Relaxed point defects in Al2BeSiN4 (Pmn21)

Each is one defect in a periodic cell, named by the atoms that it adds and removes. Nearby atoms may have rearranged, and its site needn't be the most stable one. Unless it was free, the lattice is the bulk crystal's, which may come from another functional.

Be in place of one N atom (Al32Be17N63Si16, charge +1), loosely relaxed in r2SCAN:
128
Lattice="-5.999 0 9.6468 5.999 0 9.6468 -5.999 10.3764 0" pbc="T T T"
N -2.982 4.381 1.75
N -6.119 9.507 1.788
N -1.489 1.655 1.909
N -4.534 6.888 1.878
Al -1.494 3.472 2.413
Be -3.007 6.015 2.423
Al -4.568 8.696 2.396
Si -0.142 0.718 2.532
N -3.042 0.767 4.22
N -6.016 6.012 4.16
N -3.016 5.97 4.194
N -0.129 0.759 4.294
N -4.471 3.518 4.293
N -1.562 3.51 4.303
N -7.591 8.674 4.312
N -4.496 8.709 4.281
Al 1.412 1.693 4.802
Si -3.015 4.354 4.826
Be -0.029 4.361 4.82
Al -4.515 6.891 4.806
Al -1.518 6.893 4.796
Si -3.043 9.518 4.789
Al -1.58 1.71 4.867
Be -6.077 9.524 4.893
N -3.022 9.587 6.53
N -6.017 4.425 6.607
N -3.01 4.388 6.573
N -0.004 4.425 6.599
N -9.021 9.568 6.595
N -6.028 9.592 6.644
N -4.553 1.696 6.716
N -1.481 1.693 6.744
N 1.448 1.674 6.683
N -7.479 6.865 6.718
N -4.556 6.875 6.696
N -1.466 6.883 6.684
Be -3.009 0.843 7.249
Si -0.013 0.846 7.235
Be 2.992 0.833 7.244
Al -4.515 3.512 7.216
Al -1.504 3.512 7.221
Al 1.485 3.49 7.218
Si -6.013 6.043 7.237
Be -3.01 6.03 7.238
Si -0.01 6.047 7.229
Al -7.524 8.673 7.242
Al -4.517 8.683 7.218
Al -1.518 8.692 7.204
N -5.973 0.843 9.025
N -2.98 0.802 9.011
N 0.021 0.821 8.98
N 3.012 0.771 9.014
N -9.009 5.96 9.018
N -6.008 6.014 8.984
N -3.003 5.985 9.005
N -0.003 6.019 8.977
N -7.543 3.508 9.113
N -1.532 3.539 9.11
N 1.543 3.515 9.11
N -4.457 3.562 9.109
N -10.466 8.722 9.14
N -4.468 8.709 9.109
N -1.559 8.709 9.094
N -7.565 8.715 9.154
Al -1.467 1.732 9.599
Al 1.527 1.707 9.622
Al -4.446 1.769 9.618
Si 3.001 4.344 9.649
Si -2.982 4.377 9.637
Al -7.515 6.885 9.624
Al -4.502 6.895 9.625
Al -1.507 6.9 9.624
Al 1.499 6.894 9.631
Si -9.017 9.573 9.621
Al 4.499 1.699 9.66
Be -6.011 4.374 9.652
Be 0.011 4.382 9.656
Si -3.009 9.531 9.65
Be -5.99 9.567 9.654
Be -0.044 9.55 9.675
N -5.991 4.387 11.427
N -2.958 4.416 11.378
N 0.035 4.435 11.427
N -3.032 9.548 11.402
N -6.001 9.616 11.44
N -9.054 9.727 11.414
N -1.237 1.733 11.48
N 1.559 1.679 11.523
N -1.475 6.837 11.518
N -7.466 6.863 11.517
N -4.55 6.857 11.518
Be -4.123 1.024 11.957
Al -4.438 3.474 11.959
Al -1.463 3.523 12.027
Al 1.521 3.499 12.045
Al -7.494 8.658 12.022
Be -2.316 0.731 12.12
Be 3.004 0.825 12.083
Si 0.143 0.859 12.056
Si -5.996 6.017 12.054
Be -3.002 6.012 12.068
Si 0.001 6.047 12.057
Al -1.579 8.61 12.071
Al -4.519 8.655 12.053
N -3.051 0.804 13.692
N -0.009 0.823 13.802
N -6.016 6.001 13.8
N -3.024 5.951 13.843
N -4.476 3.475 13.879
N -1.551 3.515 13.916
N -7.572 8.721 13.906
N -4.491 8.697 13.947
Si -3.02 4.327 14.445
Al -1.507 1.732 14.456
Al 1.483 1.715 14.479
Be -0.007 4.376 14.479
Al -4.514 6.882 14.46
Al -1.529 6.869 14.474
Si -3.033 9.526 14.492
Be -6.002 9.563 14.488
N -3.019 4.361 16.196
N -1.471 1.675 16.338
N -6.013 9.622 16.269
N -4.549 6.874 16.352
Si -0.002 0.862 16.904
Al -1.513 3.494 16.865
Be -3.017 6.01 16.89
Al -4.524 8.682 16.881

Be in place of one N atom (Al32Be17N63Si16, charge +3), loosely relaxed in r2SCAN:
128
Lattice="-5.999 0 9.6468 5.999 0 9.6468 -5.999 10.3764 0" pbc="T T T"
N -3.018 4.378 1.762
N -5.885 9.671 1.785
N -1.508 1.696 1.896
N -4.543 6.845 1.873
Al -1.526 3.516 2.414
Be -3.007 5.998 2.434
Si -0.109 0.927 2.505
Al -4.498 8.557 2.508
N -3.002 0.783 4.24
N -0.013 0.832 4.208
N -5.998 6.005 4.164
N -3.007 5.963 4.2
N -4.46 3.509 4.336
N -1.541 3.517 4.3
N -7.517 8.712 4.283
N -4.461 8.688 4.339
Al 1.509 1.7 4.838
Si -2.99 4.352 4.831
Be -0.022 4.365 4.847
Al -1.507 6.879 4.816
Al -1.52 1.725 4.853
Al -4.5 6.86 4.854
Be -6.005 9.537 4.873
Si -2.996 9.512 4.861
N -6.041 4.443 6.597
N -2.978 4.394 6.574
N -0.002 4.407 6.613
N -8.989 9.555 6.581
N -5.994 9.606 6.628
N -2.999 9.561 6.594
N -1.464 1.671 6.735
N 1.459 1.672 6.715
N -7.473 6.87 6.698
N -4.545 6.862 6.731
N -1.461 6.86 6.707
N -4.555 1.696 6.841
Al -4.52 3.611 7.15
Be -2.914 0.781 7.196
Al -1.493 3.495 7.241
Al 1.49 3.488 7.24
Si -0.003 6.026 7.238
Si -6.021 6.052 7.244
Al -7.478 8.66 7.208
Al -4.502 8.673 7.246
Al -1.509 8.652 7.228
Si 0.009 0.843 7.261
Be 2.978 0.823 7.272
Be -2.988 6.026 7.264
Al -4.48 1.767 8.945
N -6.019 0.781 8.993
N 0.002 0.809 9.009
N 3.004 0.773 9.037
N -9.003 5.953 9.022
N -6.005 6.002 8.988
N -2.995 5.962 9.037
N -0.003 5.994 8.988
N -2.988 0.748 9.068
N -7.544 3.512 9.121
N -1.551 3.497 9.131
N 1.533 3.507 9.129
N -4.472 3.566 9.073
N -10.452 8.704 9.107
N -7.512 8.68 9.121
N -4.451 8.703 9.139
N -1.532 8.696 9.13
Al 1.508 1.702 9.649
Al 4.483 1.714 9.646
Si -2.996 4.344 9.643
Be -6.026 4.374 9.647
Al -7.504 6.859 9.632
Al -4.499 6.883 9.635
Al -1.5 6.873 9.64
Al 1.498 6.865 9.625
Si -8.952 9.471 9.564
Be -0.051 9.504 9.559
Al -1.48 1.705 9.666
Si 2.986 4.338 9.658
Be 0.006 4.357 9.672
Si -2.999 9.535 9.662
Be -5.966 9.555 9.675
Be -4.505 0.154 10.946
N -3.013 4.331 11.391
N -6.026 4.416 11.422
N -0.007 4.403 11.448
N -9.093 9.634 11.378
N -2.977 9.57 11.414
N 1.474 1.674 11.549
N -7.478 6.87 11.523
N -4.543 6.856 11.531
N -1.445 6.871 11.53
N -6.001 9.605 11.459
N -1.429 1.658 11.565
Al -7.48 8.657 12.049
Al -1.484 8.676 12.041
Si 0.052 0.842 12.098
Be 2.969 0.834 12.098
Al -1.497 3.489 12.066
Al 1.491 3.486 12.074
Al -4.535 3.566 12.06
Si -6.008 6.046 12.064
Be -3.015 6.021 12.085
Si -0.005 6.017 12.069
Al -4.487 8.663 12.053
Be -2.654 0.73 12.226
N -6.006 5.998 13.807
N -3.004 5.953 13.84
N -2.984 0.764 13.854
N 0.016 0.819 13.852
N -4.457 3.485 13.918
N -1.543 3.509 13.945
N -7.554 8.7 13.927
N -4.45 8.696 13.949
Al -1.49 1.718 14.481
Al 1.512 1.708 14.506
Si -2.998 4.339 14.475
Be -0.023 4.377 14.485
Al -4.5 6.876 14.458
Al -1.506 6.883 14.45
Be -5.99 9.54 14.479
Si -2.991 9.526 14.469
N -3.019 4.367 16.216
N -6.011 9.586 16.255
N -1.482 1.68 16.361
N -4.544 6.856 16.35
Al -4.504 8.657 16.836
Si -0.079 0.808 16.858
Al -1.519 3.503 16.877
Be -3.012 6.008 16.891

Be in place of one N atom (Al32Be17N63Si16, charge +5), loosely relaxed in r2SCAN:
128
Lattice="-5.999 0 9.6468 5.999 0 9.6468 -5.999 10.3764 0" pbc="T T T"
N -3.006 4.389 1.746
N -1.517 1.746 1.822
N -4.547 6.814 1.837
N -5.994 9.611 1.795
Al -4.48 8.57 2.225
Al -1.511 3.553 2.393
Be -3.006 6.007 2.403
Si -0.494 0.66 2.474
Be -4.555 10.344 3.744
N 0.089 0.862 4.068
N -6.004 6.026 4.137
N -2.971 0.791 4.209
N -3.001 5.991 4.175
N -4.455 8.786 4.21
N -4.451 3.52 4.311
N -1.525 3.536 4.274
N -7.529 8.717 4.278
Si -2.996 4.374 4.812
Al -4.505 6.881 4.789
Al -1.496 6.88 4.815
Al -1.529 1.773 4.85
Al 1.512 1.892 4.907
Be -0.043 4.42 4.854
Si -2.901 9.463 4.893
Be -6.12 9.401 4.964
N -2.977 4.403 6.552
N 0.004 4.427 6.594
N -6.031 4.461 6.572
N -8.994 9.571 6.575
N -6.001 9.614 6.619
N -2.991 9.559 6.584
N -1.437 1.688 6.694
N 1.456 1.705 6.716
N -7.473 6.892 6.694
N -4.548 6.902 6.668
N -1.461 6.874 6.696
N -4.563 1.711 6.808
Al -4.518 3.617 7.144
Be -2.893 0.785 7.207
Al -1.488 3.518 7.228
Be -2.987 6.04 7.234
Si -0.002 6.044 7.228
Si -6.013 6.073 7.218
Al -1.486 8.656 7.25
Be 2.984 0.842 7.262
Si 0.008 0.859 7.26
Al 1.492 3.536 7.265
Al -7.506 8.675 7.25
Al -4.502 8.677 7.256
Al -4.468 1.734 8.908
N -6.032 0.804 8.954
N -2.953 0.775 9.007
N 0.009 0.819 8.992
N 2.998 0.779 9.012
N -8.995 5.962 9.001
N -5.998 6.023 8.96
N -3.005 5.967 9.001
N -0.006 5.993 8.97
N -7.536 3.532 9.094
N -4.469 3.549 9.076
N -1.541 3.509 9.112
N 1.541 3.519 9.131
N -7.54 8.714 9.134
N -4.453 8.714 9.132
N -1.527 8.707 9.134
N -10.461 8.715 9.151
Al -1.48 1.717 9.634
Al 1.509 1.711 9.632
Al 4.483 1.735 9.558
Si -2.992 4.35 9.608
Be -6.016 4.388 9.61
Si 2.998 4.354 9.644
Al -7.507 6.888 9.603
Al -4.497 6.892 9.617
Al -1.504 6.874 9.602
Al 1.501 6.858 9.583
Si -8.989 9.546 9.624
Si -2.994 9.541 9.643
Be -0.012 9.558 9.596
Be 0.006 4.363 9.66
Be -5.987 9.562 9.667
N -2.971 4.38 11.36
N -0.001 4.393 11.433
N -6.033 4.463 11.394
N -9.003 9.604 11.404
N -5.991 9.614 11.447
N -2.977 9.583 11.409
N -1.435 1.662 11.546
N 1.47 1.68 11.535
N -1.459 6.836 11.499
N -7.49 6.88 11.5
N -4.54 6.867 11.517
Al -1.49 3.493 12.04
Si -0.006 6.004 12.041
Si -6.036 6.104 12.041
Al -1.546 8.583 12.032
Al -7.465 8.652 12.021
Al -4.497 8.675 12.039
Be -2.585 0.647 12.121
Si 0.051 0.845 12.078
Be 2.871 0.822 12.083
Al 1.503 3.498 12.051
Al -4.499 3.94 12.141
Be -2.966 6.065 12.056
N -3.113 0.747 13.789
N -0.003 0.827 13.834
N -5.998 6.023 13.786
N -3 5.985 13.825
N -1.559 3.523 13.922
N -4.454 3.575 13.911
N -7.512 8.703 13.918
N -4.448 8.719 13.931
Al -1.498 1.743 14.444
Al 1.506 1.724 14.495
Si -2.966 4.392 14.487
Be 0.003 4.389 14.468
Al -4.499 6.907 14.461
Al -1.504 6.884 14.464
Be -5.965 9.545 14.484
Si -3.007 9.533 14.479
N -3.013 4.389 16.21
N -6.008 9.595 16.245
N -1.509 1.686 16.316
N -4.542 6.879 16.351
Si -0.088 0.822 16.832
Al -1.507 3.523 16.854
Be -3.007 6.032 16.891
Al -4.503 8.679 16.872

Be in place of one N atom (Al32Be17N63Si16, charge -1), loosely relaxed in r2SCAN:
128
Lattice="-5.999 0 9.6468 5.999 0 9.6468 -5.999 10.3764 0" pbc="T T T"
N -2.991 4.363 1.753
N -6.086 9.518 1.782
N -1.527 1.652 1.892
N -4.546 6.856 1.882
Al -1.475 3.463 2.412
Be -3.004 6.002 2.419
Al -4.523 8.703 2.354
Si -0.078 0.787 2.461
N -3.05 0.77 4.21
N -6.011 6.001 4.161
N -3.01 5.962 4.201
N -0.133 0.743 4.259
N -4.474 3.514 4.287
N -1.558 3.514 4.309
N -7.581 8.684 4.302
N -4.49 8.701 4.255
Al 1.376 1.802 4.678
Si -3.057 9.555 4.746
Al -1.569 1.701 4.843
Si -3.016 4.342 4.832
Al -4.509 6.894 4.786
Al -1.528 6.912 4.811
Be -0.021 4.421 4.886
Be -6.056 9.545 4.858
N -3.02 9.598 6.504
N 1.451 1.693 6.629
N -5.992 4.406 6.619
N -3.021 4.372 6.583
N -9.009 9.548 6.574
N -6.007 9.597 6.613
N -4.546 1.678 6.703
N -1.476 1.69 6.727
N -0.034 4.439 6.65
N -7.452 6.858 6.708
N -4.545 6.872 6.684
N -1.474 6.886 6.699
Be 2.982 0.846 7.21
Si 0.007 0.855 7.2
Al -1.518 3.5 7.246
Al 1.49 3.5 7.189
Si -5.993 6.029 7.236
Be -3.015 6.016 7.247
Al -7.494 8.669 7.209
Al -4.504 8.685 7.197
Al -1.52 8.704 7.194
Be -3.006 0.816 7.257
Al -4.505 3.468 7.271
Si -0.019 6.054 7.253
N -2.962 0.727 8.982
N -5.969 0.826 9.014
N 0.029 0.814 8.951
N 3.009 0.769 8.997
N -8.998 5.955 9.035
N -5.988 5.99 8.983
N -3.009 5.962 9.01
N -0.009 6.014 8.997
N -7.532 3.497 9.127
N -1.555 3.516 9.136
N 1.542 3.511 9.102
N -10.451 8.687 9.117
N -7.51 8.673 9.087
N -4.452 8.698 9.09
N -1.559 8.701 9.084
N -4.456 3.484 9.161
Al -1.485 1.691 9.589
Al 1.52 1.701 9.616
Al -7.492 6.87 9.625
Al -4.497 6.889 9.631
Al -1.517 6.894 9.632
Al 1.501 6.881 9.643
Si -8.969 9.495 9.609
Be -5.981 9.547 9.63
Si -3.001 9.529 9.638
Al 4.511 1.685 9.654
Be -5.976 4.341 9.687
Si 3.006 4.329 9.651
Si -3.016 4.351 9.682
Be -0.011 4.362 9.667
Be -0.02 9.555 9.679
Al -4.402 1.638 9.838
N -8.927 9.458 11.349
N -0.005 4.404 11.44
N -2.98 4.483 11.413
N -3.016 9.547 11.389
N -5.976 9.594 11.424
N -1.302 1.672 11.467
N 1.52 1.667 11.516
N -6.001 4.435 11.453
N -7.455 6.842 11.516
N -4.549 6.873 11.526
N -1.469 6.855 11.523
Be -2.592 0.664 11.878
Si 0.086 0.838 12.044
Be -4.234 1.528 12.046
Al -1.541 3.475 12.023
Al 1.501 3.483 12.039
Al -7.452 8.625 12.032
Al -4.5 8.665 12.049
Be 2.999 0.829 12.066
Si -6.004 6.039 12.067
Be -2.98 6.042 12.079
Si -0.011 6.027 12.056
Al -1.54 8.638 12.061
Al -4.474 3.586 12.154
N -3.09 0.818 13.632
N -0.023 0.824 13.794
N -6.024 6.047 13.817
N -1.581 3.524 13.93
N -2.999 6.001 13.867
N -7.567 8.728 13.917
N -4.487 8.708 13.941
N -4.509 3.685 14.088
Al -1.552 1.716 14.411
Al 1.469 1.709 14.472
Si -3.006 4.395 14.52
Be -0.007 4.36 14.483
Al -4.51 6.898 14.47
Al -1.504 6.891 14.469
Si -3.026 9.53 14.478
Be -6.013 9.57 14.486
N -1.467 1.673 16.321
N -2.974 4.396 16.265
N -6.006 9.616 16.262
N -4.554 6.869 16.361
Si 0.006 0.858 16.908
Al -1.489 3.481 16.883
Be -2.994 6.014 16.919
Al -4.517 8.679 16.877

Be in place of one N atom (Al32Be17N63Si16, charge -3), loosely relaxed in r2SCAN:
128
Lattice="-5.999 0 9.6468 5.999 0 9.6468 -5.999 10.3764 0" pbc="T T T"
N -2.991 4.364 1.76
N -6.084 9.519 1.774
N -1.59 1.627 1.886
N -4.55 6.872 1.901
Si -0.029 0.831 2.403
Al -1.438 3.434 2.379
Be -3.001 6.012 2.425
Al -4.518 8.758 2.399
N -0.106 0.716 4.229
N -3.019 0.761 4.212
Al 1.51 1.706 4.236
N -6.004 6.005 4.168
N -2.996 5.957 4.201
N -4.459 3.511 4.285
N -1.534 3.504 4.284
N -7.567 8.675 4.305
N -4.441 8.698 4.301
Al -1.505 1.687 4.822
Si -2.985 4.331 4.806
Al -4.495 6.893 4.791
Al -1.503 6.879 4.826
Be 0.016 4.373 4.865
Si -2.981 9.515 4.861
Be -6.022 9.561 4.872
N -6.011 4.425 6.594
N -2.992 4.374 6.553
N -0.017 4.418 6.647
N -9.006 9.544 6.569
N -3.001 9.526 6.602
N -6.005 9.589 6.635
N -4.545 1.681 6.685
N -1.467 1.681 6.71
N 1.473 1.66 6.7
N -7.459 6.869 6.712
N -4.544 6.86 6.69
N -1.456 6.86 6.714
Be -2.984 0.816 7.244
Be 2.954 0.835 7.218
Si 0.027 0.864 7.211
Al 1.5 3.448 7.168
Al -4.505 3.498 7.187
Al -1.508 3.477 7.242
Si -6.001 6.038 7.235
Be -3.004 6.011 7.248
Al -7.498 8.683 7.234
Al -4.512 8.67 7.23
Al -1.495 8.674 7.238
Si -0.004 6.028 7.261
N -2.995 0.741 8.949
N -6.015 0.794 8.946
N -0.017 0.817 8.983
N 2.998 0.761 9.017
N -4.476 3.58 9.03
N -9.002 5.961 9.045
N -6.007 6.024 8.977
N -3.006 5.981 9.007
N -0.004 6.009 9.008
N -7.537 3.504 9.127
N -1.569 3.51 9.135
N 1.538 3.516 9.109
N -10.457 8.691 9.12
N -7.538 8.693 9.11
N -4.469 8.698 9.118
N -1.558 8.686 9.113
Al 1.498 1.696 9.609
Al -7.507 6.896 9.648
Al -4.502 6.892 9.642
Al -1.514 6.888 9.65
Al -4.506 1.733 9.666
Al -1.549 1.68 9.657
Al 4.51 1.675 9.66
Si 2.999 4.33 9.659
Be -5.984 4.371 9.659
Si -3.035 4.355 9.654
Be -0.016 4.351 9.676
Al 1.501 6.894 9.663
Si -9 9.54 9.652
Si -3.006 9.528 9.651
Be -6.01 9.56 9.657
Be -0.011 9.561 9.688
N -6.034 4.505 11.41
N -2.993 4.507 11.388
N -8.942 9.487 11.384
N -3.022 9.537 11.399
N -5.989 9.598 11.448
N -1.356 1.661 11.529
N 1.491 1.665 11.518
N -0.022 4.403 11.451
N -7.47 6.88 11.536
N -4.555 6.888 11.534
N -1.47 6.86 11.537
Be -4.386 1.683 11.665
Al -1.588 3.454 12.03
Al 1.495 3.477 12.032
Be -2.819 0.755 12.137
Si 0.049 0.845 12.062
Be 2.987 0.829 12.062
Al -4.521 3.599 12.062
Be -2.982 6.044 12.078
Si -0.012 6.03 12.063
Si -6.02 6.068 12.068
Al -7.481 8.665 12.069
Al -4.508 8.675 12.055
Al -1.528 8.655 12.065
N 0.023 0.812 13.813
N -6.005 6.026 13.818
N -2.883 0.711 13.92
N -1.565 3.518 13.939
N -2.991 5.986 13.869
N -4.467 8.695 13.944
N -4.489 3.647 14.036
N -7.522 8.674 13.961
Al -1.484 1.706 14.476
Al 1.508 1.698 14.456
Si -3.011 4.365 14.507
Be -0.021 4.366 14.47
Al -4.499 6.887 14.47
Al -1.502 6.89 14.473
Be -6.001 9.547 14.491
Si -3.007 9.524 14.476
N -2.979 4.391 16.26
N -6 9.598 16.253
N -1.446 1.691 16.351
N -4.549 6.863 16.365
Si -0.004 0.849 16.88
Al -1.491 3.484 16.889
Be -2.999 6.006 16.921
Al -4.507 8.679 16.884

Be in place of one N atom (Al32Be17N63Si16, charge +2, atomic moments summing to 0.5 μB), loosely relaxed in r2SCAN:
128
Lattice="-5.999 0 9.6468 5.999 0 9.6468 -5.999 10.3764 0" pbc="T T T"
N -3.024 4.388 1.753
N -5.872 9.727 1.815
N -1.541 1.702 1.882
N -4.548 6.851 1.871
Al -1.536 3.517 2.413
Be -3.007 6 2.434
Al -4.499 8.563 2.504
Si -0.123 1.01 2.555
N -3.006 0.778 4.214
N -5.998 6.004 4.167
N -3.009 5.962 4.206
N -0.046 0.813 4.257
N -4.465 3.513 4.307
N -1.551 3.516 4.301
N -7.519 8.707 4.276
N -4.46 8.687 4.337
Al 1.494 1.699 4.834
Si -3.006 4.346 4.835
Al -1.51 6.881 4.82
Al -1.541 1.725 4.868
Be -0.023 4.365 4.853
Al -4.501 6.862 4.856
Be -6.024 9.539 4.883
Si -2.996 9.512 4.856
N -6.015 4.421 6.61
N -3.001 4.375 6.583
N -0.006 4.414 6.618
N -8.987 9.548 6.56
N -5.995 9.597 6.634
N -2.996 9.56 6.588
N -4.546 1.678 6.729
N -1.454 1.685 6.729
N 1.466 1.672 6.713
N -7.462 6.862 6.7
N -4.542 6.857 6.732
N -1.465 6.863 6.712
Be -2.952 0.807 7.193
Si 0.008 0.843 7.248
Al -4.516 3.514 7.196
Al -1.499 3.498 7.241
Al 1.491 3.489 7.231
Si -6.01 6.034 7.246
Si -0.002 6.034 7.24
Al -7.487 8.662 7.214
Al -4.499 8.67 7.241
Al -1.494 8.667 7.229
Be 2.993 0.827 7.26
Be -3 6.009 7.267
N -2.919 0.748 8.94
N 0.021 0.806 8.995
N 3.002 0.769 9.025
N -2.998 5.946 9.045
N -9.005 5.96 9.019
N -6.003 5.993 8.993
N -0.002 6.001 8.988
N -7.55 3.514 9.117
N -4.472 3.507 9.11
N -1.547 3.506 9.133
N 1.532 3.512 9.123
N -10.45 8.71 9.099
N -7.522 8.679 9.127
N -4.444 8.693 9.133
N -1.521 8.703 9.134
Al -4.467 1.677 9.338
Al -1.47 1.699 9.621
Al 1.514 1.703 9.634
Al 4.483 1.71 9.626
Al -7.505 6.863 9.631
Al -4.498 6.876 9.636
Al -1.501 6.878 9.639
Al 1.499 6.883 9.619
Si -8.965 9.516 9.55
Be -0.015 9.559 9.571
Si -3.008 4.326 9.658
Si 2.986 4.344 9.65
Be -6.024 4.36 9.655
Be -0.001 4.363 9.666
Si -2.993 9.534 9.655
Be -5.97 9.551 9.662
Be -4.46 0.208 11.118
N -3.042 4.306 11.408
N -6.033 4.417 11.427
N -0.015 4.41 11.442
N -9.072 9.636 11.387
N -5.998 9.6 11.442
N -2.976 9.57 11.405
N -1.422 1.661 11.532
N 1.473 1.678 11.532
N -7.477 6.865 11.524
N -4.543 6.852 11.53
N -1.444 6.881 11.53
Al -7.478 8.654 12.041
Al -4.484 8.662 12.042
Al -1.469 8.7 12.036
Si 0.052 0.841 12.071
Be 2.969 0.835 12.084
Al -4.577 3.488 12.079
Al -1.504 3.487 12.056
Al 1.487 3.491 12.058
Si -6.007 6.04 12.067
Be -3.03 6.006 12.089
Si -0.01 6.021 12.07
Be -2.613 0.734 12.22
N -2.989 0.767 13.84
N 0.001 0.815 13.816
N -6.009 6 13.811
N -3.004 5.954 13.842
N -4.463 3.494 13.946
N -1.546 3.51 13.938
N -7.555 8.698 13.92
N -4.452 8.694 13.933
Al -1.489 1.72 14.476
Al 1.5 1.704 14.47
Si -3.001 4.34 14.476
Be -0.009 4.366 14.489
Al -4.501 6.88 14.456
Al -1.506 6.885 14.452
Be -5.99 9.545 14.474
Si -2.993 9.526 14.458
N -3.01 4.371 16.22
N -6.006 9.596 16.24
N -1.477 1.682 16.343
N -4.545 6.862 16.348
Si -0.032 0.839 16.841
Al -4.503 8.671 16.832
Al -1.51 3.495 16.872
Be -3.007 6.01 16.89
N -0.042 0.803 18.587

Be in place of one N atom (Al32Be17N63Si16, charge +4, atomic moments summing to 0.4 μB), loosely relaxed in r2SCAN:
128
Lattice="-5.999 0 9.6468 5.999 0 9.6468 -5.999 10.3764 0" pbc="T T T"
N -3.017 4.392 1.743
N -1.536 1.731 1.844
N -4.547 6.822 1.839
N -5.968 9.648 1.8
Al -4.479 8.585 2.219
Si -0.196 0.869 2.343
Al -1.525 3.545 2.388
Be -3.001 6.008 2.406
Be -4.56 10.342 3.762
N 0.09 0.849 4.101
N -6.004 6.028 4.141
N -2.991 0.789 4.214
N -3.003 5.987 4.179
N -4.444 8.78 4.213
N -4.46 3.522 4.309
N -1.531 3.528 4.273
N -7.535 8.722 4.289
Al -1.517 1.739 4.811
Si -2.998 4.365 4.811
Be -0.033 4.409 4.839
Al -4.505 6.887 4.787
Al -1.494 6.875 4.813
Al 1.502 1.884 4.915
Be -6.14 9.45 4.948
Si -2.897 9.461 4.893
N -2.985 4.4 6.554
N 0 4.426 6.595
N -6.031 4.456 6.577
N -8.998 9.569 6.577
N -6.001 9.614 6.619
N -2.989 9.557 6.587
N -1.441 1.683 6.681
N 1.457 1.705 6.727
N -7.473 6.889 6.69
N -4.549 6.898 6.669
N -1.463 6.873 6.696
N -4.567 1.709 6.801
Be -2.909 0.793 7.206
Al -1.493 3.508 7.215
Al -4.521 3.599 7.152
Be -2.988 6.038 7.237
Si -0.006 6.043 7.23
Si -6.015 6.07 7.217
Al -7.506 8.674 7.243
Be 2.985 0.843 7.265
Si 0.002 0.86 7.257
Al 1.49 3.535 7.263
Al -4.504 8.678 7.252
Al -1.484 8.657 7.254
N -2.958 0.774 9.009
N 0.004 0.821 8.992
N 2.991 0.779 9.012
Al -4.48 1.731 8.987
N -8.997 5.964 9
N -5.998 6.022 8.961
N -3.002 5.97 9.008
N -0.012 5.999 8.974
N -7.546 3.532 9.09
N -1.546 3.508 9.106
N 1.533 3.522 9.13
N -4.472 3.551 9.082
N -10.456 8.716 9.147
N -7.534 8.709 9.128
N -4.453 8.712 9.126
N -1.527 8.713 9.136
Al -1.483 1.716 9.636
Al 1.504 1.711 9.636
Al 4.465 1.737 9.582
Be -6.025 4.389 9.617
Si -2.993 4.353 9.616
Si 2.991 4.356 9.642
Al -7.505 6.885 9.61
Al -4.497 6.893 9.624
Al -1.506 6.887 9.623
Al 1.5 6.862 9.586
Si -8.981 9.539 9.625
Be -0.007 9.561 9.618
Be -0.003 4.369 9.66
Si -2.997 9.542 9.653
Be -5.984 9.56 9.667
N -6.035 4.447 11.395
N -2.998 4.362 11.368
N -0.013 4.408 11.433
N -8.984 9.589 11.399
N -5.986 9.612 11.446
N -2.99 9.583 11.406
N -1.437 1.664 11.546
N 1.47 1.685 11.535
N -7.474 6.868 11.505
N -4.541 6.868 11.518
N -1.46 6.872 11.515
Al -1.499 3.499 12.039
Al 1.491 3.501 12.05
Si -0.015 6.024 12.044
Si -6.013 6.074 12.048
Al -7.455 8.645 12.023
Al -4.489 8.674 12.04
Al -1.515 8.665 12.04
Be -2.617 0.659 12.109
Si 0.052 0.845 12.076
Be 2.927 0.825 12.081
Al -4.53 3.704 12.057
Be -2.999 6.053 12.066
N -3.105 0.739 13.796
N -0.008 0.827 13.832
N -5.998 6.016 13.793
N -3.002 5.987 13.828
N -1.563 3.521 13.921
N -4.459 3.564 13.895
N -7.507 8.698 13.922
N -4.454 8.714 13.937
Al -1.504 1.739 14.44
Al 1.505 1.721 14.49
Si -2.985 4.389 14.467
Be -0.003 4.39 14.47
Al -4.501 6.902 14.461
Al -1.509 6.893 14.453
Be -5.964 9.545 14.484
Si -3.012 9.538 14.477
N -3.02 4.387 16.2
N -6.008 9.599 16.25
N -1.507 1.685 16.315
N -4.547 6.88 16.354
Si -0.081 0.83 16.84
Al -1.515 3.52 16.848
Be -3.007 6.03 16.885
Al -4.504 8.681 16.874
N -0.046 0.808 18.609
